Relaxed surfaces of Cu3VTe3Se (R3m)

Miller indices refer to the conventional cell with roughly a = 8.2 Å, c = 10.3 Å. A slab's termination, or an adsorbate's site, needn't be the most stable one. Unless it was free, the lattice is the bulk crystal's, which may come from another functional.

A (11-20) slab (9 Cu, 3 Se, 9 Te and 3 V atoms), relaxed in r2SCAN+rVV10:
24
Lattice="5.7788 0 0 0.1627 8.2282 0 0 0 26.8584" pbc="T T F"
Te 2.503 5.238 7.272
Cu 1.292 7.321 7.637
Se 5.476 3.637 9.391
V 1.05 5.468 9.393
Cu 3.967 5.493 9.35
Te 5.357 7.669 9.355
Te 2.448 1.403 11.334
Cu 0.989 3.492 11.381
Cu 1.075 7.593 11.421
Te 2.547 5.518 11.473
V 0.974 1.413 13.429
Cu 3.89 1.371 13.429
Te 5.283 3.508 13.429
Se 5.548 7.732 13.429
Te 2.547 5.518 15.385
Cu 1.075 7.593 15.437
Te 2.448 1.403 15.524
Cu 0.989 3.492 15.478
Se 5.476 3.637 17.467
V 1.05 5.468 17.466
Cu 3.967 5.493 17.508
Te 5.357 7.669 17.504
Cu 1.292 7.321 19.222
Te 2.503 5.238 19.587

A (11-20) slab (9 Cu, 3 Se, 9 Te and 3 V atoms), relaxed in r2SCAN+rVV10:
24
Lattice="5.7788 0 0 0.1627 8.2282 0 0 0 26.8584" pbc="T T F"
Te 2.492 5.428 7.261
Cu 1.147 3.478 7.812
Cu 3.964 5.474 9.347
Te 5.453 7.561 9.251
V 1.047 5.471 9.403
Se 5.388 3.537 9.501
Te 2.464 1.339 11.331
Cu 1.05 3.449 11.403
Cu 1.036 7.556 11.4
Te 2.554 5.507 11.476
Cu 3.901 1.339 13.429
V 0.987 1.358 13.429
Te 5.309 3.47 13.429
Se 5.546 7.695 13.429
Te 2.554 5.507 15.383
Te 2.464 1.339 15.528
Cu 1.05 3.449 15.455
Cu 1.036 7.556 15.458
Se 5.388 3.537 17.357
V 1.047 5.471 17.455
Cu 3.964 5.474 17.511
Te 5.453 7.561 17.608
Cu 1.147 3.478 19.046
Te 2.492 5.428 19.597

A (11-20) slab (15 Cu, 5 Se, 15 Te and 5 V atoms), relaxed in r2SCAN+rVV10 with the first 12 atoms held:
40
Lattice="5.7788 0 0 0.1627 8.2282 0 0 0 34.9731" pbc="T T F"
Te 2.548 5.467 15.395
Cu 1.09 7.549 15.42
Te 2.467 1.353 15.521
Cu 1.009 3.435 15.495
Se 5.471 3.576 17.487
V 1.068 5.48 17.487
Cu 3.992 5.454 17.487
Te 5.39 7.589 17.487
Te 2.467 1.353 19.452
Cu 1.009 3.435 19.478
Te 2.548 5.467 19.578
Cu 1.09 7.549 19.553
Te 2.511 5.192 7.28
Cu 1.299 7.277 7.63
Te 5.368 7.638 9.349
Se 5.483 3.607 9.411
V 1.059 5.436 9.4
Cu 3.976 5.463 9.355
Te 2.457 1.381 11.333
Cu 0.998 3.47 11.401
Cu 1.086 7.569 11.413
Te 2.558 5.495 11.48
Cu 3.903 1.339 13.423
V 0.985 1.377 13.43
Se 5.557 7.697 13.42
Te 5.295 3.477 13.454
Cu 3.903 1.339 21.55
V 0.985 1.377 21.543
Te 5.295 3.477 21.52
Se 5.557 7.697 21.553
Te 2.558 5.495 23.493
Te 2.457 1.381 23.64
Cu 0.998 3.47 23.572
Cu 1.086 7.569 23.56
Se 5.483 3.607 25.563
V 1.059 5.436 25.573
Cu 3.976 5.463 25.618
Te 5.368 7.638 25.624
Cu 1.299 7.277 27.343
Te 2.511 5.192 27.693
